Relaxed structures from a DFT study of these cases:
- interstitial C in ZrN (Fm-3m); C takes a site of N and pushes that atom out
- a neutral N vacancy in ZrN (Fm-3m)
- C trapped at a vacancy of N in ZrN (Fm-3m)
- a neutral Zr vacancy in ZrN (Fm-3m)
- C trapped at a vacancy of Zr in ZrN (Fm-3m)
- C migration by the interstitial mechanism in ZrN (Fm-3m); at rest C takes a site of N and pushes that atom out

They can include metastable forms, forms that only their symmetry keeps from distorting, and reference structures, such as a clean host or a free molecule. Many lattices were held, and may come from another functional. Learned potentials proposed many of the starting structures, and made any amorphous part.

A supercell (1 C, 64 N and 64 Zr atoms), relaxed in r2SCAN:
129
Lattice="0 9.1772 9.1772 9.1772 0 9.1772 9.1772 9.1772 0" pbc="T T T"
N 2.3 2.288 2.285
Zr 4.585 2.299 2.295
Zr 2.315 4.575 2.306
N 4.604 4.596 2.287
Zr 6.881 4.585 2.3
Zr 4.589 6.885 2.299
N 6.884 6.882 2.288
Zr 9.179 6.883 2.297
Zr 6.88 9.174 2.297
N 9.167 9.162 2.284
Zr 11.464 9.179 2.292
Zr 9.19 11.45 2.307
Zr 2.289 2.296 4.583
N 4.583 2.298 4.584
Zr 6.878 2.297 4.585
N 2.302 4.598 4.596
Zr 4.586 4.588 4.583
N 6.877 4.588 4.577
Zr 2.307 6.892 4.601
N 4.596 6.879 4.597
Zr 6.887 6.881 4.58
N 9.177 6.883 4.578
Zr 11.466 6.89 4.583
Zr 4.594 9.173 4.602
N 6.883 9.167 4.594
Zr 9.175 9.179 4.582
N 11.468 9.186 4.585
Zr 13.76 9.182 4.593
Zr 6.877 11.456 4.604
N 9.168 11.465 4.594
Zr 9.189 13.753 4.61
Zr 6.878 4.586 6.849
N 9.193 4.577 6.847
Zr 9.18 6.893 6.849
N 6.876 2.288 6.876
N 4.588 4.583 6.882
Zr 0.005 6.885 6.883
N 2.303 6.878 6.89
Zr 4.606 6.878 6.9
N 6.895 6.87 6.934
N 11.478 6.889 6.873
Zr 13.772 6.889 6.889
Zr 2.308 9.173 6.888
N 4.597 9.167 6.892
Zr 6.888 9.159 6.901
N 9.183 9.179 6.88
Zr 11.476 9.182 6.878
N 13.765 9.177 6.882
Zr 16.053 9.17 6.889
Zr 4.594 11.46 6.888
N 6.886 11.465 6.888
Zr 9.178 11.476 6.88
N 11.467 11.475 6.877
Zr 13.759 11.466 6.877
N 9.17 13.773 6.899
Zr 11.466 13.766 6.88
N 6.755 4.475 9.049
Zr 9.248 4.511 9.063
N 9.287 7.011 9.05
N 9.18 2.269 9.155
N 11.493 4.587 9.157
N 4.64 6.87 9.19
Zr 11.479 6.894 9.162
N 13.773 6.88 9.183
N 6.898 9.125 9.193
Zr 0.003 9.173 9.174
N 2.3 9.167 9.177
Zr 4.606 9.159 9.183
Zr 9.18 9.213 9.166
N 11.479 9.186 9.169
Zr 13.772 9.17 9.171
N 16.064 9.169 9.181
Zr 2.309 11.457 9.171
N 4.594 11.465 9.18
Zr 6.883 11.478 9.177
N 9.177 11.485 9.175
Zr 11.468 11.474 9.172
N 13.759 11.465 9.17
Zr 16.049 11.465 9.166
N 6.887 13.768 9.181
Zr 9.182 13.762 9.176
N 11.46 13.766 9.172
Zr 13.731 13.763 9.173
Zr 6.882 16.057 9.177
N 9.171 16.059 9.178
Zr 11.463 16.058 9.181
Zr 6.995 6.773 9.29
N 8.351 5.42 10.648
C 9.177 4.583 11.471
N 11.493 6.905 11.47
Zr 9.255 7.002 11.549
N 4.585 9.179 11.477
Zr 6.872 9.214 11.475
N 9.188 9.212 11.482
Zr 11.495 9.209 11.465
N 13.776 9.166 11.475
Zr 13.731 11.447 11.464
N 16.038 11.446 11.474
N 6.881 11.485 11.471
Zr 9.179 11.484 11.474
N 11.457 11.485 11.479
Zr 15.945 13.686 11.543
N 9.167 13.774 11.461
Zr 11.457 13.764 11.471
N 13.729 13.754 11.488
N 11.461 16.061 11.471
Zr 13.732 16.07 11.475
N 6.756 7.013 11.582
N 9.176 6.905 13.787
N 6.875 9.186 13.773
Zr 9.171 9.209 13.789
N 11.477 9.183 13.772
N 9.184 11.485 13.752
Zr 11.48 11.463 13.774
N 13.762 11.467 13.769
Zr 9.176 13.764 13.752
N 11.458 13.76 13.752
Zr 13.738 13.773 13.788
N 16.041 13.764 13.786
N 13.756 16.067 13.773
Zr 16.045 16.072 13.772
Zr 9.17 11.447 16.026
Zr 11.494 13.773 16.032
N 9.181 9.167 16.07
N 11.474 11.467 16.056
N 13.772 13.761 16.067
Zr 16.055 13.764 16.061
N 16.066 16.058 16.067
Zr 13.767 13.764 18.349

A supercell (63 N and 64 Zr atoms), relaxed in r2SCAN:
127
Lattice="0 9.1772 9.1772 9.1772 0 9.1772 9.1772 9.1772 0" pbc="T T T"
Zr 0.006 0.006 0.007
Zr 4.584 4.585 0.004
N 4.594 4.594 2.296
Zr 6.869 4.584 2.289
Zr 4.584 6.869 2.289
N 6.882 6.883 2.294
Zr 9.18 6.896 2.299
Zr 6.896 9.181 2.299
N 9.171 9.171 2.292
Zr 4.584 0.004 4.585
N 4.594 2.296 4.594
Zr 6.869 2.289 4.585
Zr 0.004 4.585 4.585
N 2.296 4.594 4.594
Zr 4.582 4.582 4.582
N 6.884 4.587 4.587
Zr 2.289 6.869 4.585
N 4.586 6.884 4.587
Zr 6.884 6.884 4.591
N 9.175 6.881 4.588
Zr 11.47 6.892 4.584
N 6.88 9.175 4.588
Zr 9.18 9.181 4.584
N 11.471 9.17 4.596
Zr 6.892 11.47 4.584
N 9.17 11.471 4.596
Zr 11.473 11.473 4.628
Zr 4.584 2.289 6.869
N 6.882 2.294 6.883
Zr 9.181 2.299 6.896
Zr 2.289 4.585 6.869
N 4.586 4.587 6.884
Zr 6.884 4.591 6.884
N 9.175 4.588 6.881
Zr 11.47 4.584 6.892
N 2.294 6.883 6.883
Zr 4.591 6.884 6.884
N 6.883 6.883 6.883
Zr 9.176 6.881 6.881
N 11.471 6.882 6.883
Zr 13.766 6.884 6.885
Zr 2.298 9.181 6.896
N 4.588 9.175 6.881
Zr 6.881 9.176 6.881
N 9.178 9.178 6.882
Zr 11.472 9.181 6.873
N 13.767 9.177 6.885
Zr 4.583 11.47 6.892
N 6.882 11.471 6.883
Zr 9.181 11.472 6.873
N 11.47 11.47 6.899
Zr 6.884 13.766 6.884
N 9.177 13.767 6.885
Zr 6.896 2.299 9.181
N 9.171 2.292 9.171
N 6.881 4.588 9.175
Zr 9.181 4.584 9.181
N 11.471 4.595 9.17
Zr 2.299 6.896 9.181
N 4.588 6.881 9.175
Zr 6.881 6.881 9.176
N 9.178 6.881 9.178
Zr 11.472 6.874 9.182
N 13.767 6.885 9.177
N 2.292 9.171 9.171
Zr 4.583 9.181 9.181
N 6.881 9.178 9.178
Zr 9.181 9.181 9.181
N 11.475 9.169 9.169
Zr 13.761 9.178 9.178
N 16.058 9.179 9.179
N 4.595 11.471 9.17
Zr 6.873 11.472 9.182
N 9.168 11.476 9.169
Zr 11.469 11.469 9.192
N 13.774 11.471 9.169
N 6.884 13.767 9.177
Zr 9.178 13.762 9.178
N 11.471 13.774 9.169
Zr 13.764 13.764 9.181
N 9.178 16.058 9.179
Zr 6.892 4.584 11.47
N 9.17 4.595 11.471
Zr 11.473 4.627 11.474
Zr 4.584 6.892 11.47
N 6.883 6.883 11.471
Zr 9.181 6.873 11.472
N 11.47 6.899 11.47
N 4.595 9.17 11.471
Zr 6.873 9.182 11.472
N 9.169 9.169 11.475
Zr 11.469 9.192 11.469
N 13.774 9.169 11.471
Zr 4.627 11.474 11.473
N 6.898 11.47 11.47
Zr 9.192 11.469 11.469
N 11.471 11.471 11.471
Zr 13.75 11.473 11.474
N 16.044 11.472 11.472
Zr 18.315 11.469 11.469
N 9.168 13.774 11.471
Zr 11.473 13.75 11.473
N 13.774 13.774 11.467
N 11.472 16.044 11.472
Zr 11.469 18.315 11.469
Zr 6.884 6.884 13.766
N 9.177 6.885 13.767
N 6.884 9.177 13.767
Zr 9.178 9.178 13.762
N 11.471 9.169 13.774
Zr 13.764 9.181 13.764
N 9.168 11.471 13.774
Zr 11.473 11.473 13.75
N 13.774 11.467 13.774
Zr 9.181 13.764 13.764
N 11.467 13.774 13.774
Zr 13.762 13.762 13.762
N 16.061 13.764 13.764
N 13.764 16.061 13.764
N 11.472 11.472 16.044
N 9.178 9.179 16.058
N 13.764 13.764 16.061
N 16.059 16.059 16.06
Zr 18.351 16.058 16.058
Zr 16.058 18.352 16.059
Zr 11.468 11.469 18.315
Zr 16.058 16.059 18.352

A supercell (1 C, 63 N and 64 Zr atoms), relaxed in r2SCAN:
128
Lattice="0 9.1772 9.1772 9.1772 0 9.1772 9.1772 9.1772 0" pbc="T T T"
Zr 0 -0.001 0
Zr 2.294 2.294 0.015
Zr 4.589 4.589 -0.001
Zr 6.883 6.883 0.001
Zr 2.294 0.014 2.294
Zr 0.014 2.294 2.294
C 2.295 2.294 2.294
Zr 4.574 2.294 2.294
Zr 2.294 4.574 2.294
N 4.596 4.596 2.293
N 6.883 6.882 2.294
N 9.169 9.169 2.295
Zr 2.294 2.294 4.574
N 4.596 2.293 4.596
N 2.293 4.596 4.596
Zr 4.588 4.588 4.589
N 6.88 4.588 4.588
Zr 9.175 4.59 4.59
N 4.588 6.88 4.588
Zr 6.882 6.882 4.587
N 9.177 6.884 4.587
Zr 4.59 9.175 4.59
N 6.884 9.177 4.587
Zr 9.176 9.176 4.59
N 11.471 9.17 4.595
Zr 13.766 9.175 4.59
N 9.17 11.471 4.595
Zr 9.175 13.766 4.59
Zr 6.883 0.001 6.883
N 6.883 2.294 6.883
N 4.588 4.588 6.881
Zr 6.882 4.587 6.883
N 9.177 4.587 6.884
Zr 0.001 6.882 6.883
N 2.294 6.882 6.883
Zr 4.587 6.882 6.883
N 6.882 6.882 6.883
Zr 9.178 6.882 6.883
N 11.471 6.882 6.883
Zr 13.764 6.882 6.883
N 4.587 9.177 6.885
Zr 6.883 9.178 6.883
N 9.178 9.178 6.882
Zr 11.472 9.177 6.888
N 13.765 9.178 6.882
N 6.882 11.471 6.883
Zr 9.177 11.472 6.888
N 11.47 11.47 6.891
Zr 13.764 11.472 6.889
Zr 6.882 13.764 6.883
N 9.178 13.765 6.881
Zr 11.472 13.764 6.889
N 9.169 2.295 9.169
Zr 4.59 4.59 9.176
N 6.884 4.587 9.178
Zr 9.176 4.59 9.176
N 11.471 4.595 9.171
N 4.587 6.884 9.178
Zr 6.883 6.883 9.179
N 9.178 6.881 9.178
Zr 11.471 6.888 9.178
N 13.765 6.881 9.178
N 2.295 9.169 9.169
Zr 4.59 9.176 9.176
N 6.881 9.178 9.178
Zr 9.175 9.174 9.175
N 11.47 9.179 9.179
Zr 13.767 9.175 9.176
N 16.062 9.177 9.178
N 4.595 11.471 9.171
Zr 6.888 11.471 9.178
N 9.179 11.47 9.18
Zr 11.472 11.472 9.185
N 13.764 11.471 9.179
Zr 16.054 11.47 9.179
N 6.881 13.765 9.178
Zr 9.175 13.767 9.176
N 11.471 13.764 9.179
N 9.177 16.062 9.178
Zr 11.47 16.054 9.179
N 9.17 4.595 11.472
N 6.883 6.882 11.472
Zr 9.178 6.887 11.472
N 11.47 6.891 11.471
Zr 13.764 6.888 11.472
N 4.595 9.17 11.472
Zr 6.887 9.177 11.472
N 9.179 9.179 11.47
Zr 11.473 9.184 11.473
N 13.764 9.178 11.472
Zr 16.054 9.178 11.471
N 6.891 11.47 11.471
Zr 9.184 11.472 11.473
N 11.471 11.471 11.472
Zr 13.758 11.469 11.47
N 16.051 11.472 11.472
Zr 6.888 13.764 11.472
N 9.178 13.764 11.472
Zr 11.47 13.758 11.47
N 13.763 13.763 11.473
Zr 16.055 13.765 11.471
Zr 9.178 16.054 11.471
N 11.472 16.051 11.472
Zr 13.765 16.055 11.471
Zr 6.882 6.882 13.764
N 9.178 6.881 13.765
Zr 11.472 6.888 13.764
N 6.881 9.178 13.765
Zr 9.175 9.175 13.767
N 11.471 9.178 13.764
Zr 6.888 11.472 13.764
N 9.178 11.471 13.764
Zr 11.47 11.47 13.758
N 13.763 11.472 13.764
Zr 16.055 11.47 13.765
N 11.472 13.763 13.764
Zr 13.768 13.767 13.768
N 16.061 13.764 13.765
Zr 11.471 16.055 13.765
N 13.765 16.06 13.765
N 9.177 9.177 16.062
Zr 11.47 9.178 16.054
Zr 9.178 11.47 16.054
N 11.472 11.472 16.052
Zr 13.765 11.47 16.055
Zr 11.471 13.765 16.055
N 13.765 13.764 16.061
N 16.06 16.06 16.061

A supercell (64 N and 63 Zr atoms), relaxed in r2SCAN:
127
Lattice="0 9.1772 9.1772 9.1772 0 9.1772 9.1772 9.1772 0" pbc="T T T"
Zr 2.242 2.243 0
Zr 4.588 4.588 0
Zr 6.934 6.935 0
Zr 2.241 0 2.242
Zr -0.001 2.242 2.242
Zr 9.177 6.935 2.241
Zr 6.935 9.177 2.241
N 2.289 2.291 2.29
N 4.588 4.589 2.29
N 6.885 6.886 2.288
N 9.177 9.178 2.38
Zr 4.588 0 4.588
N 4.588 2.29 4.589
Zr -0.001 4.588 4.588
N 2.29 4.589 4.589
Zr 4.587 4.588 4.588
N 6.886 4.589 4.588
Zr 9.176 4.589 4.588
N 4.588 6.887 4.589
Zr 6.889 6.89 4.585
N 9.176 6.888 4.571
Zr 11.463 6.889 4.587
Zr 4.588 9.177 4.588
N 6.887 9.177 4.572
Zr 9.178 9.179 4.644
N 11.467 9.177 4.569
Zr 6.888 11.463 4.587
N 9.176 11.468 4.569
Zr 11.464 11.464 4.585
Zr 6.934 -0.001 6.934
Zr 9.177 2.242 6.935
N 6.885 2.289 6.886
N 4.588 4.589 6.887
Zr 6.889 4.585 6.889
N 9.176 4.572 6.888
Zr 11.463 4.587 6.888
Zr -0.001 6.935 6.935
N 2.288 6.886 6.886
Zr 4.584 6.89 6.89
N 6.88 6.881 6.881
Zr 9.177 6.88 6.88
N 11.474 6.88 6.88
Zr 13.768 6.889 6.889
Zr 2.24 9.176 6.935
N 4.571 9.177 6.888
Zr 6.879 9.178 6.879
N 9.175 9.176 6.907
Zr 11.473 9.177 6.879
N 13.783 9.177 6.886
Zr 4.586 11.463 6.888
N 6.88 11.475 6.88
Zr 9.176 11.474 6.88
N 11.473 11.473 6.879
Zr 13.766 11.466 6.89
Zr 6.888 13.768 6.889
N 9.176 13.784 6.886
Zr 11.465 13.767 6.89
Zr 6.934 2.241 9.177
N 9.178 2.382 9.178
Zr 4.588 4.588 9.177
N 6.888 4.572 9.177
Zr 9.178 4.645 9.179
N 11.466 4.57 9.177
Zr 2.241 6.935 9.177
N 4.571 6.888 9.177
Zr 6.879 6.881 9.178
N 9.175 6.907 9.176
Zr 11.473 6.88 9.177
N 13.783 6.887 9.177
N 2.38 9.178 9.178
Zr 4.644 9.179 9.179
N 6.907 9.176 9.175
Zr 9.176 9.177 9.177
N 11.446 9.178 9.178
Zr 13.709 9.175 9.175
N 15.972 9.176 9.175
N 9.177 11.447 9.178
N 4.569 11.468 9.177
Zr 6.879 11.474 9.177
Zr 11.473 11.473 9.176
N 13.781 11.466 9.177
Zr 9.174 13.709 9.174
N 6.886 13.784 9.177
N 11.465 13.782 9.177
N 9.175 15.972 9.176
N 9.178 9.178 11.446
Zr 6.887 4.587 11.463
N 9.176 4.57 11.467
Zr 11.464 4.585 11.464
Zr 4.586 6.888 11.463
N 6.88 6.881 11.475
Zr 9.176 6.88 11.474
N 11.473 6.879 11.473
Zr 13.766 6.891 11.465
N 4.569 9.177 11.467
Zr 6.879 9.177 11.474
Zr 11.473 9.176 11.475
N 13.782 9.177 11.466
Zr 4.585 11.465 11.464
N 6.878 11.473 11.473
Zr 9.175 11.474 11.474
N 11.472 11.473 11.472
Zr 13.768 11.464 11.464
N 16.064 11.468 11.467
Zr 6.89 13.767 11.465
N 9.177 13.782 11.466
Zr 11.464 13.769 11.464
N 13.764 13.765 11.467
N 11.467 16.065 11.467
Zr 9.174 9.175 13.71
Zr 6.889 6.889 13.768
N 9.177 6.886 13.784
Zr 11.465 6.891 13.767
N 6.886 9.177 13.784
N 11.465 9.177 13.782
Zr 6.89 11.466 13.767
N 9.176 11.466 13.782
Zr 11.463 11.464 13.769
N 13.765 11.467 13.765
N 11.466 13.765 13.765
Zr 13.765 13.766 13.766
N 16.063 13.765 13.765
N 13.764 16.064 13.765
N 9.175 9.175 15.974
N 11.467 11.468 16.065
N 13.764 13.765 16.063
N 16.063 16.064 16.064

A supercell (1 C, 64 N and 63 Zr atoms), relaxed in r2SCAN:
128
Lattice="0 9.1772 9.1772 9.1772 0 9.1772 9.1772 9.1772 0" pbc="T T T"
Zr 6.932 9.164 2.244
Zr 9.177 11.372 2.199
N 2.289 2.294 2.29
N 4.583 4.587 2.289
Zr 6.881 4.586 2.296
N 6.887 6.884 2.289
N 9.177 9.111 2.471
N 4.588 2.288 4.589
N 2.288 4.587 4.583
Zr 4.587 4.587 4.587
N 6.888 4.587 4.594
Zr 9.175 4.588 4.591
N 4.588 6.885 4.588
Zr 6.882 6.885 4.586
N 9.176 6.881 4.58
Zr 11.469 6.885 4.589
Zr 4.588 9.171 4.589
N 6.885 9.176 4.57
N 11.469 9.177 4.566
Zr 6.893 11.466 4.582
N 9.176 11.465 4.554
Zr 11.459 11.468 4.584
Zr 9.177 13.759 4.591
Zr 9.179 9.175 4.655
N 6.887 2.292 6.888
Zr 2.296 4.586 6.882
N 4.593 4.587 6.888
Zr 6.889 4.597 6.889
N 9.175 4.604 6.864
Zr 11.463 4.6 6.889
N 2.289 6.884 6.888
Zr 4.585 6.885 6.883
N 6.882 6.891 6.882
Zr 9.18 6.912 6.871
N 11.472 6.886 6.881
Zr 13.765 6.889 6.886
Zr 2.244 9.164 6.933
N 4.57 9.176 6.886
Zr 6.875 9.181 6.876
N 9.172 9.2 6.913
Zr 11.478 9.178 6.878
N 13.789 9.178 6.884
Zr 4.581 11.466 6.894
N 6.881 11.469 6.882
Zr 9.179 11.481 6.885
N 11.471 11.471 6.881
Zr 13.768 11.464 6.895
N 9.177 13.78 6.884
Zr 9.177 16.098 6.931
Zr 9.177 2.199 6.978
C 9.178 1.389 9.176
N 9.179 2.761 9.18
Zr 4.59 4.588 9.176
N 6.863 4.604 9.176
N 11.493 4.61 9.177
Zr 9.173 4.762 9.174
N 4.579 6.881 9.177
Zr 6.87 6.912 9.18
Zr 11.477 6.919 9.178
N 13.771 6.877 9.177
N 9.177 6.964 9.178
N 2.471 9.111 9.177
N 15.882 9.106 9.175
Zr 4.654 9.175 9.179
N 6.912 9.2 9.173
Zr 9.174 9.197 9.174
N 11.442 9.2 9.178
Zr 13.7 9.177 9.174
Zr 2.199 11.372 9.178
Zr 16.154 11.376 9.178
N 4.553 11.465 9.176
Zr 6.885 11.481 9.18
N 9.18 11.463 9.181
Zr 11.47 11.479 9.173
N 13.798 11.465 9.18
Zr 9.173 13.714 9.174
Zr 4.591 13.759 9.177
N 6.884 13.78 9.178
N 11.465 13.773 9.18
N 9.176 15.979 9.177
Zr 6.93 16.098 9.178
Zr 11.428 16.098 9.176
N 9.178 9.2 11.443
Zr 9.176 16.098 11.428
Zr 11.419 18.341 11.42
Zr 6.888 4.6 11.464
N 9.177 4.61 11.494
Zr 11.463 4.601 11.464
Zr 4.588 6.885 11.47
N 6.881 6.886 11.473
Zr 9.177 6.919 11.478
N 11.47 6.881 11.471
Zr 13.764 6.885 11.469
N 4.565 9.177 11.47
Zr 6.877 9.178 11.479
Zr 11.477 9.172 11.478
N 13.786 9.18 11.469
Zr 4.583 11.468 11.459
N 6.88 11.471 11.471
Zr 9.172 11.479 11.471
N 11.47 11.473 11.47
Zr 13.773 11.464 11.46
N 16.067 11.47 11.466
N 9.179 13.773 11.466
Zr 11.474 13.768 11.474
N 13.767 13.761 11.465
N 11.467 16.061 11.467
Zr 9.173 9.177 13.701
Zr 6.885 6.889 13.765
N 9.176 6.877 13.772
Zr 11.468 6.885 13.764
N 6.883 9.178 13.79
N 11.469 9.18 13.787
Zr 6.894 11.464 13.769
N 9.179 11.465 13.799
Zr 11.459 11.463 13.773
N 13.764 11.465 13.765
N 11.465 13.762 13.768
Zr 13.765 13.769 13.766
N 16.064 13.764 13.761
N 13.764 16.061 13.765
Zr 13.766 18.35 13.767
N 9.174 9.107 15.883
N 11.465 11.47 16.068
N 13.76 13.764 16.065
Zr 16.058 13.765 16.059
N 16.064 16.061 16.064
Zr 16.108 18.339 16.109

A supercell (1 C, 64 N and 63 Zr atoms), relaxed in r2SCAN:
128
Lattice="0 9.1772 9.1772 9.1772 0 9.1772 9.1772 9.1772 0" pbc="T T T"
Zr 6.929 9.176 2.25
Zr 11.381 9.178 2.222
N 2.281 2.291 2.29
N 4.586 4.585 2.288
Zr 4.591 6.882 2.296
N 6.885 6.888 2.289
Zr 9.159 6.924 2.253
N 9.13 9.178 2.457
N 4.586 2.288 4.584
N 2.29 4.589 4.589
Zr 4.588 4.587 4.587
N 6.885 4.589 4.588
Zr 9.171 4.589 4.589
N 4.587 6.889 4.592
Zr 6.885 6.885 4.586
N 9.176 6.887 4.574
Zr 11.466 6.892 4.583
N 6.88 9.176 4.579
N 11.473 9.176 4.555
Zr 13.759 9.178 4.596
Zr 6.887 11.469 4.59
N 9.177 11.47 4.569
Zr 11.468 11.463 4.585
Zr 9.176 9.18 4.654
Zr 4.591 2.296 6.881
N 6.885 2.289 6.888
Zr 9.159 2.253 6.923
N 4.587 4.593 6.889
Zr 6.885 4.587 6.884
N 9.176 4.574 6.886
Zr 11.466 4.583 6.891
N 2.281 6.888 6.887
Zr 4.594 6.886 6.886
N 6.886 6.884 6.884
Zr 9.178 6.877 6.876
N 11.472 6.884 6.883
N 4.613 9.176 6.854
Zr 6.909 9.181 6.872
N 9.194 9.174 6.915
Zr 11.478 9.18 6.883
N 13.781 9.178 6.886
Zr 16.105 9.178 6.933
Zr 4.597 11.467 6.886
N 6.881 11.472 6.883
Zr 9.176 11.478 6.878
N 11.474 11.472 6.882
Zr 6.89 13.765 6.887
N 9.178 13.786 6.884
Zr 11.464 13.768 6.893
Zr 11.381 2.223 9.178
Zr 6.929 2.25 9.176
N 9.13 2.457 9.178
Zr 4.589 4.586 9.176
N 6.88 4.579 9.176
N 11.472 4.555 9.175
Zr 13.759 4.596 9.178
Zr 9.176 4.655 9.179
N 4.614 6.855 9.176
Zr 6.909 6.873 9.18
N 9.194 6.915 9.173
Zr 11.478 6.883 9.18
N 13.781 6.886 9.178
Zr 16.105 6.933 9.178
N 1.337 9.179 9.176
C 2.672 9.178 9.179
Zr 4.686 9.174 9.174
N 6.94 9.178 9.178
Zr 9.208 9.175 9.175
N 11.467 9.18 9.179
Zr 13.714 9.175 9.175
N 15.979 9.177 9.176
N 9.192 11.441 9.179
N 4.62 11.504 9.177
Zr 6.915 11.475 9.177
Zr 11.474 11.473 9.173
N 13.773 11.465 9.18
Zr 9.178 13.701 9.173
N 6.877 13.773 9.177
N 11.474 13.798 9.179
N 9.125 15.896 9.176
Zr 11.385 16.134 9.179
N 9.193 9.179 11.441
Zr 18.337 11.43 11.429
Zr 6.886 4.59 11.468
N 9.177 4.57 11.469
Zr 11.468 4.585 11.462
Zr 4.597 6.886 11.467
N 6.881 6.883 11.472
Zr 9.175 6.879 11.477
N 11.474 6.883 11.472
N 4.62 9.178 11.504
Zr 6.915 9.177 11.475
Zr 11.474 9.174 11.472
N 13.773 9.18 11.464
Zr 4.596 11.468 11.467
N 6.877 11.47 11.47
Zr 9.17 11.477 11.477
N 11.478 11.471 11.47
Zr 13.773 11.474 11.474
N 16.061 11.468 11.467
Zr 6.885 13.764 11.468
N 9.178 13.784 11.468
Zr 11.462 13.772 11.462
N 13.761 13.767 11.464
N 11.46 16.067 11.467
Zr 9.178 9.174 13.7
Zr 6.89 6.888 13.765
N 9.178 6.884 13.786
Zr 11.464 6.893 13.768
N 6.877 9.177 13.772
N 11.473 9.18 13.798
Zr 13.766 9.177 13.762
Zr 6.885 11.468 13.764
N 9.178 11.469 13.783
Zr 11.462 11.463 13.771
N 13.761 11.465 13.767
N 11.466 13.765 13.765
Zr 13.77 13.766 13.766
N 16.06 13.766 13.765
Zr 18.35 13.767 13.767
N 13.763 16.066 13.762
N 9.126 9.176 15.895
Zr 11.386 9.179 16.133
N 11.46 11.467 16.067
N 13.763 13.762 16.065
Zr 13.771 16.059 16.059
N 16.062 16.065 16.064
Zr 18.335 16.1 16.1
